Relaxed structures: P4/nmm CaHI(001) on F-43m InP(110)

3 cells of CaHI(001) on 2 of InP(110), with [100] along [1-10]; the film is strained by +3.8% and −2.2% in the plane and −0.9% along its normal. The learned potential PET-MAD placed the film on the substrate, for up to three pairs of terminations. DFT then relaxed up to 6 Å on each side of the interface, with the rest of the substrate held and the rest of the film rigid, and the same atoms of each slab alone.

The interface (18 Ca, 18 H, 18 I, 22 In and 22 P atoms), relaxed in r2SCAN+rVV10:
98
Lattice="4.162 0 0 0 11.772 0 0 0 60.48" pbc="T T F"
P 2.079 4.235 6.795
P 2.079 10.121 6.795
In 4.16 5.468 7.456
In 4.16 11.354 7.456
In 2.084 2.93 9.016
In 2.084 8.816 9.016
P 0.002 1.466 9.116
P 0.002 7.352 9.116
P 2.082 4.383 11.149
P 2.082 10.269 11.149
In 0.002 5.865 11.209
In 0.002 11.752 11.209
P 0 1.472 13.256
In 2.081 2.943 13.256
P 0 7.358 13.256
In 2.081 8.829 13.256
In 0 0 15.337
P 2.081 4.415 15.337
In 0 5.886 15.337
P 2.081 10.3 15.337
P 0 1.472 17.418
In 2.081 2.943 17.418
P 0 7.358 17.418
In 2.081 8.829 17.418
In 0 0 19.499
P 2.081 4.415 19.499
In 0 5.886 19.499
P 2.081 10.3 19.499
P 0 1.472 21.58
In 2.081 2.943 21.58
P 0 7.358 21.58
In 2.081 8.829 21.58
In 4.161 11.727 23.617
P 2.079 4.416 23.659
In 4.161 5.899 23.653
P 2.08 10.248 23.689
P 4.158 1.475 25.669
In 2.076 2.926 25.746
P 4.156 7.356 25.777
In 2.074 8.838 25.858
In 4.153 5.432 27.408
In 4.151 11.464 27.429
P 2.075 4.156 27.978
P 2.071 10.21 28.023
I 4.157 1.254 30.643
I 4.157 5.258 30.949
I 4.156 9.047 30.938
Ca 2.074 3.217 32.285
Ca 2.073 11.059 32.306
Ca 2.074 7.166 32.518
H 2.073 1.262 33.501
H 4.152 3.186 33.515
H 4.152 11.11 33.534
H 2.074 5.142 33.601
H 2.072 9.154 33.627
H 4.154 7.147 33.658
Ca 4.154 1.259 34.753
Ca 4.154 5.153 34.77
Ca 4.153 9.141 34.776
I 2.076 3.22 36.304
I 2.076 7.144 36.304
I 2.076 11.068 36.304
I 4.157 1.258 39.462
I 4.157 5.182 39.462
I 4.157 9.106 39.462
Ca 2.076 3.22 41.02
Ca 2.076 7.144 41.02
Ca 2.076 11.068 41.02
H 2.076 1.258 42.225
H 4.157 3.22 42.225
H 2.076 5.182 42.225
H 4.157 7.144 42.225
H 2.076 9.106 42.225
H 4.157 11.068 42.225
Ca 4.157 1.258 43.429
Ca 4.157 5.182 43.429
Ca 4.157 9.106 43.429
I 2.076 3.22 44.987
I 2.076 7.144 44.987
I 2.076 11.068 44.987
I 4.157 1.258 48.145
I 4.157 5.182 48.145
I 4.157 9.106 48.145
Ca 2.076 3.22 49.704
Ca 2.076 7.144 49.704
Ca 2.076 11.068 49.704
H 2.074 1.258 50.91
H 4.159 3.22 50.901
H 2.074 5.182 50.91
H 4.159 7.144 50.901
H 2.074 9.106 50.91
H 4.159 11.068 50.901
Ca 4.16 1.257 52.109
Ca 4.16 5.181 52.109
Ca 4.16 9.105 52.109
I 2.08 3.22 53.685
I 2.08 7.144 53.685
I 2.08 11.068 53.685

The strained slab of P4/nmm CaHI(001) alone (18 Ca, 18 H and 18 I atoms), relaxed in r2SCAN+rVV10:
54
Lattice="4.162 0 0 0 11.772 0 0 0 36" pbc="T T F"
I 4.153 1.262 6.552
I 4.153 5.184 6.554
I 4.158 9.11 6.551
Ca 2.072 3.223 8.129
Ca 2.073 7.148 8.124
Ca 2.073 11.073 8.125
H 2.072 1.261 9.333
H 4.152 3.224 9.326
H 2.07 5.185 9.333
H 4.15 7.15 9.325
H 2.073 9.107 9.334
H 4.153 11.072 9.328
Ca 4.154 1.26 10.535
Ca 4.154 5.186 10.533
Ca 4.154 9.109 10.534
I 2.076 3.22 12.068
I 2.076 7.144 12.068
I 2.076 11.068 12.068
I 4.157 1.258 15.226
I 4.157 5.182 15.226
I 4.157 9.106 15.226
Ca 2.076 3.22 16.784
Ca 2.076 7.144 16.784
Ca 2.076 11.068 16.784
H 2.076 1.258 17.988
H 4.157 3.22 17.988
H 2.076 5.182 17.988
H 4.157 7.144 17.988
H 2.076 9.106 17.988
H 4.157 11.068 17.988
Ca 4.157 1.258 19.193
Ca 4.157 5.182 19.193
Ca 4.157 9.106 19.193
I 2.076 3.22 20.751
I 2.076 7.144 20.751
I 2.076 11.068 20.751
I 4.157 1.258 23.909
I 4.157 5.182 23.909
I 4.157 9.106 23.909
Ca 2.076 3.22 25.467
Ca 2.076 7.144 25.467
Ca 2.076 11.068 25.467
H 2.074 1.258 26.674
H 4.159 3.22 26.665
H 2.074 5.182 26.674
H 4.159 7.144 26.665
H 2.074 9.106 26.674
H 4.159 11.068 26.665
Ca 4.16 1.257 27.873
Ca 4.16 5.181 27.873
Ca 4.16 9.105 27.873
I 2.08 3.22 29.449
I 2.08 7.144 29.449
I 2.08 11.068 29.449
